Relaxed structures from a DFT study of S on P's site in free-standing monolayer phosphorene

They can include metastable forms and reference structures, such as a clean host or a free molecule. Learned potentials proposed many of the starting structures, and made any amorphous part.

A slab (P143S, charge +2, net moment 1 μB), relaxed in r2SCAN+rVV10:
144
Lattice="19.7268 0 0 0 27.5215 0 0 0 18" pbc="T T F"
P 1.645 16.453 7.904
P 4.934 16.456 7.905
P 8.22 16.462 7.907
P 11.507 16.462 7.907
P 14.794 16.456 7.905
P 18.082 16.453 7.904
P 0 17.924 7.895
P 3.289 17.925 7.892
P 6.576 17.927 7.892
P 9.864 17.928 7.893
P 13.152 17.927 7.892
P 16.439 17.925 7.893
P 1.646 21.06 7.884
P 4.933 21.07 7.892
P 8.219 21.078 7.895
P 11.508 21.078 7.895
P 14.794 21.07 7.892
P 18.081 21.06 7.884
P 0 22.527 7.921
P 3.285 22.536 7.912
P 6.573 22.544 7.91
P 9.864 22.545 7.911
P 13.154 22.544 7.91
P 16.442 22.536 7.912
P 0 27.059 7.852
P 3.279 27.127 7.95
P 16.448 27.127 7.95
P 1.632 2.727 7.988
P 4.931 2.699 8.029
P 8.219 2.698 8.042
P 11.509 2.698 8.043
P 14.797 2.7 8.03
P 18.095 2.728 7.988
P 0 4.212 8.006
P 3.295 4.173 8.035
P 6.577 4.167 8.046
P 13.151 4.168 8.046
P 16.433 4.174 8.036
P 1.646 7.291 8.035
P 4.929 7.276 8.042
P 8.219 7.27 8.047
P 11.508 7.27 8.047
P 14.799 7.276 8.043
P 18.081 7.291 8.035
P 6.577 8.737 8.031
P 9.864 8.734 8.033
P 13.15 8.737 8.032
P 0 8.758 8.02
P 3.293 8.754 8.023
P 16.434 8.754 8.024
P 1.645 11.86 7.982
P 4.933 11.859 7.983
P 8.22 11.858 7.983
P 11.508 11.858 7.984
P 14.795 11.859 7.983
P 18.083 11.86 7.982
P 0 13.33 7.955
P 3.29 13.328 7.955
P 6.577 13.325 7.956
P 9.864 13.322 7.957
P 13.15 13.325 7.957
P 16.438 13.328 7.956
P 1.647 25.637 7.954
P 18.081 25.637 7.954
P 4.932 25.662 7.951
P 8.219 25.67 7.962
P 11.509 25.67 7.963
P 14.795 25.662 7.951
P 6.572 27.137 7.99
P 9.864 27.137 7.994
P 13.155 27.137 7.991
P 9.864 4.163 8.053
S 0 0.502 9.975
P 0 14.188 10.031
P 3.289 14.188 10.031
P 6.576 14.19 10.032
P 9.864 14.192 10.032
P 13.151 14.19 10.032
P 16.439 14.188 10.031
P 1.645 15.657 10.005
P 4.932 15.656 10.007
P 8.22 15.655 10.008
P 11.508 15.655 10.008
P 14.795 15.656 10.007
P 18.083 15.657 10.005
P 0 18.758 9.98
P 3.29 18.759 9.979
P 6.576 18.767 9.978
P 9.864 18.771 9.979
P 13.151 18.767 9.978
P 16.438 18.759 9.979
P 1.645 20.225 9.971
P 4.93 20.23 9.978
P 8.218 20.233 9.981
P 11.509 20.233 9.981
P 14.797 20.23 9.978
P 18.083 20.225 9.97
P 0 23.31 10.025
P 3.29 23.329 10.014
P 6.572 23.343 10.013
P 9.864 23.343 10.015
P 13.155 23.343 10.013
P 16.438 23.329 10.014
P 1.634 24.783 10.037
P 4.925 24.809 10.032
P 8.218 24.808 10.039
P 11.509 24.808 10.04
P 14.803 24.809 10.033
P 18.093 24.783 10.037
P 3.271 0.381 10.061
P 6.566 0.387 10.105
P 9.864 0.392 10.107
P 13.162 0.387 10.105
P 16.457 0.381 10.061
P 1.668 1.918 10.084
P 4.916 1.862 10.116
P 8.213 1.859 10.129
P 11.514 1.859 10.129
P 14.812 1.861 10.117
P 18.06 1.917 10.083
P 0.001 5.012 10.109
P 3.279 4.996 10.133
P 6.571 4.986 10.141
P 9.864 4.986 10.148
P 13.157 4.986 10.142
P 16.449 4.996 10.134
P 1.645 6.477 10.128
P 4.929 6.459 10.138
P 8.218 6.453 10.143
P 11.509 6.453 10.143
P 14.798 6.459 10.139
P 18.082 6.477 10.129
P 0 9.601 10.103
P 3.288 9.599 10.105
P 6.574 9.595 10.11
P 9.864 9.594 10.112
P 13.153 9.595 10.111
P 16.44 9.6 10.106
P 1.645 11.071 10.086
P 4.934 11.067 10.087
P 8.22 11.06 10.087
P 11.508 11.06 10.088
P 14.794 11.067 10.088
P 18.083 11.071 10.086

A slab (P143S, charge +1), relaxed in r2SCAN+rVV10:
144
Lattice="19.7268 0 0 0 27.5215 0 0 0 18" pbc="T T F"
P 0.002 27.041 7.868
P 1.634 2.723 7.973
P 4.933 2.694 8.019
P 8.219 2.691 8.034
P 11.507 2.691 8.031
P 14.794 2.695 8.011
P 18.095 2.723 7.969
P 0.002 4.207 7.98
P 3.297 4.17 8.014
P 6.579 4.166 8.029
P 9.863 4.163 8.036
P 13.148 4.166 8.024
P 16.432 4.17 8.009
P 1.648 7.301 8.023
P 4.931 7.284 8.035
P 8.22 7.275 8.042
P 11.507 7.276 8.039
P 14.797 7.284 8.03
P 18.081 7.301 8.02
P 6.579 8.748 8.036
P 9.863 8.746 8.038
P 13.148 8.748 8.033
P 0.001 8.768 8.019
P 3.296 8.764 8.025
P 16.432 8.764 8.021
P 1.646 11.876 8.027
P 4.935 11.873 8.031
P 8.221 11.87 8.032
P 11.506 11.87 8.031
P 14.792 11.874 8.028
P 18.082 11.877 8.026
P 0.001 13.345 8.02
P 3.292 13.344 8.023
P 6.579 13.342 8.025
P 9.864 13.34 8.026
P 13.148 13.342 8.024
P 16.436 13.344 8.021
P 1.646 16.461 8.004
P 4.936 16.462 8.008
P 8.222 16.466 8.01
P 11.506 16.466 8.01
P 14.791 16.462 8.006
P 18.081 16.461 8.004
P 0.001 17.929 8.003
P 3.291 17.931 8.003
P 6.578 17.935 8.004
P 9.864 17.938 8.005
P 13.15 17.935 8.002
P 16.437 17.931 8.001
P 1.647 21.052 7.982
P 4.935 21.062 7.991
P 8.22 21.067 7.996
P 11.507 21.067 7.995
P 14.792 21.061 7.989
P 18.081 21.052 7.981
P 0.001 22.517 8.005
P 3.287 22.527 7.998
P 6.575 22.537 7.998
P 9.864 22.539 7.998
P 13.152 22.537 7.996
P 16.441 22.526 7.996
P 1.649 25.623 7.994
P 4.935 25.647 7.993
P 14.792 25.646 7.989
P 18.081 25.622 7.99
P 8.22 25.654 8.005
P 11.507 25.654 8.003
P 3.282 27.112 7.97
P 6.574 27.125 8.014
P 9.863 27.127 8.016
P 13.153 27.125 8.009
P 16.447 27.111 7.964
S -0.001 0.514 9.974
P 3.271 0.393 10.069
P 6.567 0.398 10.117
P 9.864 0.401 10.118
P 13.161 0.398 10.111
P 16.456 0.393 10.062
P 1.668 1.928 10.074
P 4.917 1.873 10.111
P 8.215 1.873 10.126
P 11.514 1.873 10.124
P 14.811 1.873 10.103
P 18.058 1.929 10.069
P -0.001 5.009 10.081
P 3.279 4.993 10.11
P 6.572 4.981 10.123
P 9.865 4.979 10.129
P 13.157 4.981 10.118
P 16.448 4.993 10.105
P 1.645 6.472 10.11
P 4.93 6.455 10.125
P 8.219 6.451 10.132
P 11.51 6.451 10.129
P 14.798 6.455 10.118
P 18.081 6.472 10.106
P 0 9.587 10.109
P 3.289 9.585 10.116
P 6.576 9.579 10.124
P 9.864 9.576 10.126
P 13.153 9.578 10.121
P 16.439 9.585 10.112
P 8.221 11.048 10.123
P 11.508 11.047 10.122
P 1.645 11.056 10.116
P 4.935 11.053 10.121
P 14.793 11.052 10.118
P 18.082 11.055 10.115
P 0 14.177 10.105
P 3.29 14.177 10.107
P 6.578 14.178 10.11
P 9.864 14.178 10.111
P 13.15 14.177 10.109
P 16.438 14.177 10.106
P 1.645 15.646 10.097
P 4.934 15.648 10.101
P 8.221 15.649 10.103
P 11.507 15.649 10.103
P 14.794 15.647 10.099
P 18.082 15.646 10.096
P 0 18.763 10.087
P 3.291 18.764 10.088
P 6.577 18.77 10.089
P 9.864 18.773 10.09
P 13.15 18.77 10.088
P 16.436 18.764 10.086
P 1.645 20.23 10.072
P 4.931 20.237 10.081
P 8.219 20.242 10.086
P 11.508 20.242 10.085
P 14.796 20.237 10.08
P 18.082 20.23 10.071
P 0 23.327 10.098
P 3.29 23.345 10.089
P 16.437 23.346 10.086
P 6.574 23.358 10.09
P 9.864 23.356 10.091
P 13.155 23.358 10.088
P 1.635 24.799 10.089
P 4.926 24.826 10.086
P 8.219 24.827 10.094
P 11.509 24.828 10.092
P 14.802 24.827 10.082
P 18.092 24.8 10.086

A slab (P143S, charge +1), relaxed in r2SCAN+rVV10:
144
Lattice="19.7268 0 0 0 27.5215 0 0 0 18" pbc="T T F"
P 1.527 2.798 7.422
P 3.362 26.874 7.417
P 0.218 27.054 7.376
P 1.696 25.428 7.453
P 4.849 2.685 7.579
P 5.054 25.482 7.568
P 6.609 27.051 7.603
P 8.168 2.667 7.683
P 6.52 4.142 7.671
P 9.822 4.137 7.721
P 3.214 4.163 7.703
P 19.643 4.252 7.747
P 1.615 7.295 7.734
P 4.885 7.268 7.719
P 8.178 7.259 7.718
P 11.469 7.269 7.721
P 14.757 7.289 7.722
P 18.053 7.292 7.737
P 6.536 8.73 7.72
P 9.821 8.734 7.718
P 3.263 8.758 7.718
P 13.106 8.753 7.714
P 16.406 8.758 7.727
P 19.697 8.763 7.727
P 1.635 11.882 7.73
P 4.925 11.882 7.728
P 8.209 11.877 7.727
P 11.494 11.875 7.73
P 14.783 11.876 7.733
P 18.072 11.879 7.734
P 9.854 13.347 7.734
P 13.139 13.345 7.736
P 16.427 13.347 7.737
P 19.717 13.35 7.735
P 3.281 13.351 7.732
P 6.57 13.351 7.732
P 1.655 16.469 7.736
P 4.951 16.471 7.737
P 8.244 16.476 7.745
P 18.09 16.471 7.745
P 0.01 17.937 7.745
P 3.303 17.936 7.739
P 6.597 17.941 7.746
P 1.661 21.044 7.71
P 4.98 21.022 7.714
P 8.284 21.042 7.737
P 18.092 21.058 7.738
P 0.013 22.513 7.732
P 3.331 22.484 7.7
P 6.628 22.494 7.715
P 9.912 22.537 7.743
P 8.289 25.621 7.688
P 9.903 27.12 7.726
P 11.472 2.671 7.767
P 14.755 2.669 7.832
P 13.115 4.144 7.765
P 16.381 4.149 7.773
P 11.529 16.479 7.751
P 14.806 16.474 7.75
P 9.888 17.948 7.754
P 16.45 17.943 7.756
P 13.172 17.951 7.756
P 11.57 21.086 7.758
P 14.846 21.109 7.769
P 13.202 22.573 7.769
P 16.493 22.575 7.759
P 11.578 25.675 7.754
P 14.898 25.756 7.801
P 13.2 27.177 7.806
P 18.074 2.722 7.899
P 18.199 25.827 7.867
P 16.537 27.266 7.863
P 1.228 1.088 8.88
P 3.172 0.193 9.505
P 4.756 1.79 9.621
P 1.689 24.825 9.632
P 6.464 0.35 9.692
P 4.98 24.806 9.702
P 9.8 0.396 9.823
P 8.111 1.843 9.77
P 6.516 4.934 9.776
P 3.219 4.953 9.81
P 9.812 4.964 9.809
P 13.106 5.001 9.84
P 16.385 5.034 9.842
P 4.881 6.409 9.801
P 8.155 6.417 9.801
P 1.63 6.485 9.83
P 11.446 6.452 9.814
P 14.739 6.491 9.818
P 18.047 6.484 9.833
P 3.271 9.582 9.808
P 6.549 9.566 9.808
P 9.835 9.563 9.807
P 13.123 9.571 9.806
P 16.415 9.58 9.816
P 19.707 9.586 9.816
P 4.917 11.047 9.814
P 8.195 11.035 9.811
P 11.478 11.037 9.814
P 14.767 11.044 9.819
P 1.628 11.052 9.817
P 18.06 11.052 9.821
P 0.003 14.171 9.825
P 3.292 14.173 9.823
P 6.58 14.172 9.823
P 9.866 14.169 9.826
P 13.152 14.165 9.829
P 16.439 14.167 9.828
P 1.647 15.641 9.824
P 4.937 15.642 9.824
P 8.226 15.642 9.831
P 11.513 15.638 9.835
P 14.796 15.636 9.835
P 18.084 15.638 9.831
P 0.023 18.77 9.831
P 3.311 18.765 9.825
P 6.607 18.765 9.835
P 9.902 18.773 9.844
P 13.187 18.784 9.845
P 16.461 18.77 9.846
P 1.669 20.236 9.807
P 4.959 20.233 9.815
P 8.254 20.238 9.833
P 18.106 20.238 9.829
P 11.543 20.252 9.846
P 6.622 23.338 9.796
P 0.065 23.358 9.811
P 3.326 23.355 9.766
P 9.91 23.371 9.829
P 16.523 23.43 9.843
P 8.251 24.827 9.793
P 11.548 24.855 9.843
P 13.118 0.42 9.914
P 11.444 1.883 9.872
P 19.711 5.024 9.85
P 14.832 20.254 9.85
P 13.216 23.406 9.856
P 14.865 24.885 9.87
P 18.197 24.877 9.9
P 16.483 0.51 9.975
P 14.755 1.914 9.951
P 17.928 2.209 10.076
S 0.121 1.412 10.624

A slab (P143S, charge +1, net moment 2 μB), relaxed in r2SCAN+rVV10:
144
Lattice="19.7268 0 0 0 27.5215 0 0 0 18" pbc="T T F"
P 0 26.9 7.623
P 1.672 25.562 7.946
P 18.056 25.562 7.947
P 1.645 16.453 8.036
P 4.934 16.454 8.04
P 8.221 16.457 8.042
P 11.507 16.457 8.043
P 14.794 16.454 8.041
P 18.082 16.453 8.037
P 0 17.921 8.011
P 3.289 17.922 8.015
P 6.577 17.924 8.021
P 9.864 17.926 8.023
P 13.151 17.924 8.023
P 16.438 17.922 8.016
P 1.651 21.054 7.982
P 4.934 21.061 8.004
P 8.219 21.071 8.007
P 11.509 21.071 8.008
P 14.794 21.061 8.005
P 18.076 21.055 7.982
P 0 22.517 7.989
P 3.291 22.53 7.998
P 6.572 22.537 8.009
P 9.864 22.538 8.014
P 13.156 22.537 8.01
P 16.437 22.53 8
P 1.644 11.862 8.123
P 4.933 11.862 8.124
P 8.22 11.86 8.125
P 11.508 11.86 8.126
P 14.795 11.862 8.125
P 18.083 11.862 8.123
P 0 13.33 8.094
P 3.289 13.329 8.095
P 6.577 13.328 8.097
P 9.864 13.327 8.098
P 13.151 13.328 8.098
P 16.439 13.329 8.096
P 4.916 25.699 8.051
P 8.217 25.682 8.061
P 11.511 25.682 8.061
P 14.812 25.7 8.053
P 3.233 27.129 8.055
P 9.864 27.148 8.109
P 16.495 27.129 8.057
P 6.571 27.152 8.104
P 13.157 27.152 8.105
P 1.619 2.708 8.209
P 4.92 2.702 8.18
P 8.216 2.706 8.189
P 11.512 2.706 8.19
P 14.807 2.702 8.182
P 18.109 2.708 8.21
P 0 4.202 8.199
P 3.277 4.165 8.201
P 6.568 4.168 8.2
P 9.864 4.169 8.203
P 13.16 4.168 8.201
P 16.451 4.165 8.203
P 1.644 7.288 8.185
P 4.931 7.281 8.186
P 8.219 7.274 8.193
P 11.509 7.274 8.193
P 14.797 7.281 8.188
P 18.083 7.288 8.186
P 6.578 8.744 8.174
P 9.864 8.739 8.177
P 13.15 8.744 8.175
P 0 8.755 8.172
P 3.29 8.753 8.171
P 16.437 8.752 8.172
P 1.644 15.663 10.142
P 4.932 15.662 10.143
P 8.22 15.661 10.145
P 11.507 15.661 10.146
P 14.796 15.662 10.145
P 18.084 15.663 10.142
P 0.001 18.772 10.092
P 3.286 18.771 10.096
P 6.576 18.771 10.104
P 9.864 18.777 10.104
P 13.151 18.771 10.105
P 16.441 18.771 10.097
P 1.644 20.239 10.079
P 4.932 20.237 10.094
P 8.218 20.24 10.096
P 11.51 20.24 10.097
P 14.796 20.237 10.095
P 18.084 20.239 10.079
P 0.001 23.322 10.088
P 3.276 23.346 10.094
P 9.864 23.347 10.111
P 16.452 23.346 10.096
P 6.564 23.353 10.104
P 13.163 23.353 10.105
P 1.62 24.807 10.068
P 4.917 24.816 10.119
P 8.216 24.811 10.132
P 11.512 24.811 10.132
P 14.811 24.816 10.12
P 18.109 24.807 10.068
P 3.225 0.375 10.188
P 6.563 0.373 10.22
P 9.864 0.385 10.227
P 13.164 0.373 10.221
P 16.503 0.376 10.19
P 4.898 1.824 10.249
P 1.645 11.074 10.229
P 4.933 11.071 10.229
P 8.22 11.067 10.229
P 11.507 11.067 10.23
P 14.794 11.071 10.23
P 18.083 11.074 10.229
P 0.001 14.195 10.169
P 3.288 14.195 10.169
P 6.576 14.195 10.171
P 9.864 14.194 10.172
P 13.151 14.195 10.172
P 16.44 14.195 10.17
P 8.209 1.849 10.266
P 11.518 1.849 10.267
P 14.829 1.824 10.251
P 1.677 1.967 10.334
P 18.051 1.968 10.335
P 0.001 5.024 10.293
P 3.286 5.006 10.292
P 6.57 4.992 10.291
P 9.864 4.991 10.294
P 13.158 4.992 10.292
P 16.442 5.006 10.294
P 1.65 6.484 10.286
P 4.932 6.469 10.282
P 8.217 6.459 10.288
P 11.51 6.459 10.289
P 14.796 6.469 10.284
P 18.078 6.484 10.287
P 0.001 9.606 10.254
P 3.289 9.604 10.251
P 6.576 9.601 10.252
P 9.864 9.599 10.254
P 13.152 9.601 10.253
P 16.439 9.605 10.253
S 0.001 0.624 10.377

A slab (P143S, net moment 1 μB), relaxed in r2SCAN+rVV10:
144
Lattice="19.7268 0 0 0 27.5215 0 0 0 18" pbc="T T F"
P 0.001 26.857 7.636
P 1.672 25.53 7.997
P 18.055 25.53 7.996
P 4.921 2.684 8.128
P 8.216 2.689 8.136
P 11.512 2.689 8.139
P 14.808 2.685 8.131
P 3.275 4.148 8.134
P 0.001 4.186 8.131
P 6.567 4.155 8.131
P 9.864 4.157 8.134
P 13.16 4.155 8.134
P 16.452 4.151 8.136
P 1.644 7.3 8.122
P 4.932 7.293 8.122
P 8.22 7.285 8.13
P 11.509 7.285 8.132
P 14.796 7.293 8.125
P 18.083 7.299 8.123
P 0 8.77 8.132
P 3.291 8.767 8.13
P 6.579 8.759 8.132
P 9.864 8.754 8.138
P 13.149 8.76 8.135
P 16.437 8.767 8.132
P 1.652 21.035 8.129
P 18.076 21.035 8.131
P 0.001 22.496 8.116
P 3.292 22.509 8.124
P 6.574 22.517 8.139
P 9.864 22.517 8.146
P 13.155 22.517 8.141
P 16.436 22.509 8.126
P 8.217 25.649 8.114
P 11.511 25.648 8.116
P 4.919 25.666 8.101
P 14.809 25.667 8.104
P 3.235 27.099 8.068
P 6.572 27.123 8.117
P 9.864 27.118 8.124
P 13.155 27.123 8.119
P 16.493 27.1 8.07
P 1.618 2.687 8.162
P 18.108 2.69 8.163
P 1.645 11.888 8.159
P 4.934 11.887 8.161
P 8.221 11.885 8.164
P 11.507 11.885 8.165
P 14.794 11.887 8.163
P 18.083 11.887 8.16
P 0 13.356 8.172
P 3.29 13.356 8.173
P 6.578 13.356 8.176
P 9.864 13.355 8.179
P 13.15 13.356 8.178
P 16.438 13.356 8.175
P 1.646 16.462 8.181
P 4.935 16.463 8.187
P 8.222 16.465 8.193
P 11.507 16.465 8.194
P 14.793 16.463 8.19
P 18.082 16.462 8.182
P 0 17.929 8.174
P 3.291 17.931 8.179
P 6.578 17.933 8.188
P 9.864 17.936 8.191
P 13.15 17.934 8.19
P 16.437 17.931 8.18
P 4.935 21.041 8.156
P 8.22 21.049 8.163
P 11.509 21.049 8.164
P 14.793 21.041 8.159
P 1.619 24.829 10.136
P 18.11 24.83 10.135
P 3.228 0.39 10.181
P 6.565 0.392 10.214
P 9.863 0.404 10.221
P 13.162 0.392 10.216
P 16.501 0.392 10.183
P 4.898 1.843 10.21
P 14.829 1.843 10.212
P 8.21 1.871 10.227
P 11.517 1.871 10.229
P 0 5.019 10.219
P 3.287 5.002 10.218
P 6.569 4.987 10.216
P 9.863 4.985 10.22
P 13.158 4.987 10.219
P 16.442 5.002 10.221
P 1.65 6.479 10.213
P 4.932 6.465 10.208
P 8.217 6.453 10.216
P 11.51 6.453 10.218
P 14.796 6.465 10.212
P 18.078 6.479 10.215
P 0.001 9.576 10.229
P 3.289 9.574 10.226
P 6.576 9.57 10.228
P 9.864 9.568 10.232
P 13.152 9.57 10.23
P 16.439 9.574 10.228
P 1.646 11.044 10.24
P 4.933 11.042 10.241
P 8.22 11.038 10.244
P 11.507 11.039 10.245
P 14.794 11.042 10.243
P 18.083 11.045 10.241
P 1.644 20.242 10.234
P 18.085 20.242 10.236
P 0.001 23.345 10.196
P 3.276 23.369 10.2
P 6.564 23.372 10.214
P 9.864 23.367 10.222
P 13.164 23.372 10.216
P 16.453 23.369 10.202
P 4.917 24.84 10.19
P 8.215 24.835 10.206
P 11.512 24.834 10.208
P 14.811 24.84 10.193
P 1.679 1.984 10.299
P 18.049 1.986 10.3
P 0.001 14.168 10.267
P 3.288 14.168 10.268
P 6.576 14.166 10.271
P 9.864 14.166 10.274
P 13.152 14.166 10.273
P 16.441 14.168 10.269
P 1.644 15.639 10.271
P 4.932 15.637 10.276
P 8.22 15.637 10.28
P 11.507 15.637 10.281
P 14.796 15.637 10.278
P 18.084 15.638 10.272
P 0.001 18.773 10.255
P 3.286 18.771 10.261
P 6.576 18.769 10.272
P 9.864 18.775 10.274
P 13.152 18.77 10.274
P 16.442 18.771 10.263
P 4.932 20.24 10.254
P 8.218 20.243 10.26
P 11.51 20.243 10.261
P 14.797 20.24 10.257
S 0 0.642 10.364

A slab (P143S, net moment 1 μB), relaxed in r2SCAN+rVV10:
144
Lattice="19.7268 0 0 0 27.5215 0 0 0 18" pbc="T T F"
P 11.533 2.708 7.843
P 9.893 4.183 7.85
P 4.965 7.305 7.84
P 8.247 7.299 7.829
P 11.536 7.286 7.837
P 14.826 7.274 7.85
P 0.017 8.749 7.843
P 13.184 8.747 7.832
P 16.463 8.749 7.84
P 3.305 8.759 7.829
P 6.609 8.779 7.812
P 9.896 8.761 7.821
P 1.651 11.873 7.809
P 4.939 11.875 7.803
P 8.231 11.878 7.802
P 11.518 11.877 7.804
P 14.804 11.876 7.809
P 18.091 11.873 7.812
P 0.006 13.343 7.804
P 3.293 13.344 7.801
P 6.583 13.345 7.798
P 9.874 13.348 7.798
P 13.16 13.347 7.8
P 16.447 13.344 7.803
P 1.639 16.464 7.801
P 4.923 16.465 7.801
P 8.207 16.464 7.799
P 11.494 16.462 7.796
P 14.786 16.461 7.796
P 18.078 16.462 7.797
P 3.28 17.936 7.808
P 6.564 17.936 7.805
P 9.85 17.934 7.8
P 13.138 17.929 7.799
P 16.431 17.93 7.798
P 19.72 17.933 7.804
P 11.471 21.041 7.809
P 14.761 21.021 7.799
P 18.067 21.042 7.809
P 1.635 21.06 7.827
P 4.903 21.074 7.836
P 8.181 21.064 7.823
P 6.544 22.544 7.843
P 9.834 22.521 7.824
P 13.122 22.5 7.808
P 16.404 22.492 7.813
P 19.709 22.519 7.84
P 18.021 25.523 7.795
P 11.47 25.625 7.826
P 14.752 25.598 7.818
P 16.41 27.045 7.803
P 9.836 27.104 7.841
P 13.124 27.083 7.828
P 4.964 2.725 7.907
P 8.244 2.719 7.868
P 14.822 2.689 7.855
P 18.145 2.664 7.924
P 16.494 4.125 7.909
P 0.039 4.158 7.943
P 3.339 4.216 7.862
P 6.605 4.19 7.876
P 13.185 4.173 7.851
P 1.664 7.283 7.861
P 18.103 7.276 7.87
P 3.263 22.547 7.857
P 8.179 25.644 7.853
P 1.627 25.678 7.927
P 4.868 25.716 7.925
P 19.628 27.037 7.872
P 6.555 27.139 7.89
P 3.229 27.199 7.982
P 1.711 2.729 8.072
P 16.398 0.337 9.904
S 19.586 0.269 9.9
P 9.876 0.408 9.932
P 13.137 0.378 9.92
P 14.79 1.83 9.925
P 11.521 1.867 9.927
P 3.345 5.048 9.947
P 9.891 5.015 9.936
P 13.176 4.994 9.94
P 4.978 6.527 9.94
P 8.259 6.498 9.928
P 11.541 6.475 9.931
P 14.822 6.46 9.946
P 0.015 9.597 9.92
P 3.305 9.597 9.911
P 6.598 9.601 9.9
P 9.883 9.598 9.905
P 13.17 9.594 9.913
P 16.453 9.597 9.919
P 1.659 11.066 9.905
P 4.949 11.066 9.897
P 8.241 11.07 9.896
P 11.527 11.064 9.897
P 14.809 11.066 9.903
P 18.096 11.066 9.907
P 0 14.172 9.891
P 3.288 14.169 9.889
P 6.576 14.168 9.887
P 9.863 14.171 9.886
P 13.15 14.174 9.888
P 16.439 14.174 9.89
P 1.644 15.639 9.889
P 4.931 15.638 9.889
P 8.217 15.639 9.887
P 11.504 15.642 9.886
P 14.794 15.643 9.886
P 18.083 15.642 9.887
P 3.274 18.749 9.902
P 9.841 18.749 9.893
P 13.128 18.739 9.892
P 16.422 18.743 9.89
P 19.712 18.747 9.896
P 6.558 18.751 9.898
P 1.629 20.216 9.907
P 4.914 20.221 9.915
P 8.199 20.221 9.905
P 11.487 20.214 9.896
P 14.772 20.207 9.89
P 18.065 20.214 9.895
P 9.834 23.332 9.917
P 13.114 23.313 9.902
P 16.391 23.287 9.908
P 19.691 23.31 9.936
P 6.546 23.352 9.94
P 8.198 24.812 9.938
P 11.482 24.794 9.912
P 14.762 24.772 9.909
P 18.029 24.757 9.901
P 6.615 0.435 9.974
P 18.068 1.765 9.991
P 4.988 1.913 10.013
P 8.258 1.895 9.956
P 0.023 5.03 10.002
P 6.61 5.04 9.955
P 16.47 4.993 9.984
P 1.679 6.495 9.962
P 18.095 6.488 9.973
P 3.263 23.345 9.959
P 1.599 24.797 9.988
P 4.901 24.826 9.988
P 3.301 0.517 10.082
P 1.878 2.196 10.205

A slab (P143S, net moment 1 μB), relaxed in r2SCAN+rVV10:
144
Lattice="19.7268 0 0 0 27.5215 0 0 0 18" pbc="T T F"
P 0.001 26.876 7.63
P 1.671 25.544 7.977
P 18.057 25.544 7.977
P 4.92 2.689 8.149
P 14.807 2.689 8.149
P 1.645 7.291 8.132
P 4.932 7.284 8.132
P 8.219 7.277 8.138
P 11.508 7.277 8.138
P 14.796 7.284 8.132
P 18.083 7.291 8.132
P 9.864 8.746 8.131
P 0 8.761 8.127
P 3.29 8.758 8.126
P 6.579 8.751 8.127
P 13.149 8.751 8.127
P 16.437 8.758 8.126
P 1.645 11.876 8.115
P 4.933 11.876 8.117
P 8.221 11.874 8.118
P 11.507 11.874 8.118
P 14.794 11.876 8.117
P 18.083 11.876 8.115
P 0 13.346 8.111
P 3.289 13.346 8.112
P 6.578 13.345 8.113
P 9.864 13.344 8.114
P 13.15 13.345 8.113
P 16.438 13.346 8.112
P 1.646 16.462 8.098
P 4.935 16.463 8.102
P 8.221 16.466 8.105
P 11.506 16.466 8.105
P 14.793 16.463 8.102
P 18.082 16.462 8.098
P 0 17.93 8.089
P 3.29 17.932 8.093
P 6.577 17.935 8.1
P 9.864 17.937 8.101
P 13.15 17.935 8.1
P 16.437 17.932 8.093
P 1.652 21.047 8.063
P 18.076 21.047 8.063
P 4.935 21.053 8.089
P 8.219 21.062 8.093
P 11.509 21.062 8.093
P 14.793 21.053 8.089
P 0 22.509 8.064
P 3.292 22.522 8.074
P 6.573 22.53 8.086
P 9.864 22.532 8.091
P 13.155 22.53 8.086
P 16.436 22.522 8.074
P 4.918 25.679 8.086
P 8.217 25.662 8.098
P 11.511 25.662 8.098
P 14.809 25.68 8.086
P 3.235 27.111 8.066
P 6.572 27.136 8.117
P 9.864 27.131 8.121
P 13.156 27.136 8.117
P 16.493 27.112 8.067
P 1.619 2.694 8.182
P 8.216 2.693 8.155
P 11.512 2.693 8.155
P 18.109 2.694 8.182
P 0 4.19 8.153
P 3.276 4.154 8.157
P 6.567 4.158 8.153
P 9.864 4.161 8.154
P 13.161 4.158 8.153
P 16.452 4.153 8.157
P 1.618 24.82 10.108
P 18.109 24.82 10.108
P 3.226 0.385 10.186
P 6.565 0.387 10.22
P 9.864 0.399 10.225
P 13.163 0.387 10.221
P 16.501 0.385 10.186
P 4.897 1.838 10.227
P 14.83 1.838 10.227
P 8.21 1.866 10.242
P 11.517 1.866 10.242
P 0.001 5.025 10.24
P 3.286 5.008 10.241
P 6.57 4.994 10.237
P 9.864 4.991 10.239
P 13.158 4.994 10.237
P 16.441 5.008 10.241
P 1.65 6.486 10.229
P 4.932 6.472 10.224
P 8.218 6.461 10.231
P 11.51 6.461 10.23
P 14.796 6.472 10.224
P 18.077 6.486 10.23
P 0 9.592 10.215
P 3.289 9.59 10.212
P 6.576 9.586 10.213
P 9.864 9.584 10.215
P 13.152 9.586 10.213
P 16.439 9.59 10.212
P 1.645 11.06 10.208
P 4.934 11.058 10.208
P 8.221 11.054 10.209
P 11.507 11.054 10.209
P 14.794 11.058 10.208
P 18.082 11.06 10.208
P 0 14.178 10.197
P 3.288 14.178 10.198
P 6.577 14.177 10.2
P 9.864 14.176 10.2
P 13.151 14.177 10.2
P 16.44 14.178 10.198
P 1.644 15.648 10.191
P 4.932 15.647 10.194
P 8.22 15.647 10.196
P 11.507 15.647 10.196
P 14.795 15.647 10.194
P 18.083 15.648 10.191
P 0 18.769 10.173
P 3.286 18.767 10.178
P 6.577 18.765 10.186
P 9.864 18.77 10.186
P 13.151 18.765 10.186
P 16.441 18.767 10.178
P 1.644 20.237 10.161
P 4.932 20.235 10.18
P 8.218 20.238 10.183
P 11.509 20.238 10.183
P 14.796 20.235 10.18
P 18.084 20.237 10.161
P 0 23.334 10.153
P 3.275 23.359 10.159
P 6.564 23.362 10.172
P 9.864 23.356 10.178
P 13.164 23.362 10.172
P 16.453 23.359 10.159
P 4.917 24.83 10.165
P 8.216 24.824 10.181
P 11.512 24.824 10.18
P 14.811 24.83 10.165
P 1.679 1.979 10.313
P 18.049 1.979 10.314
S 0 0.635 10.37
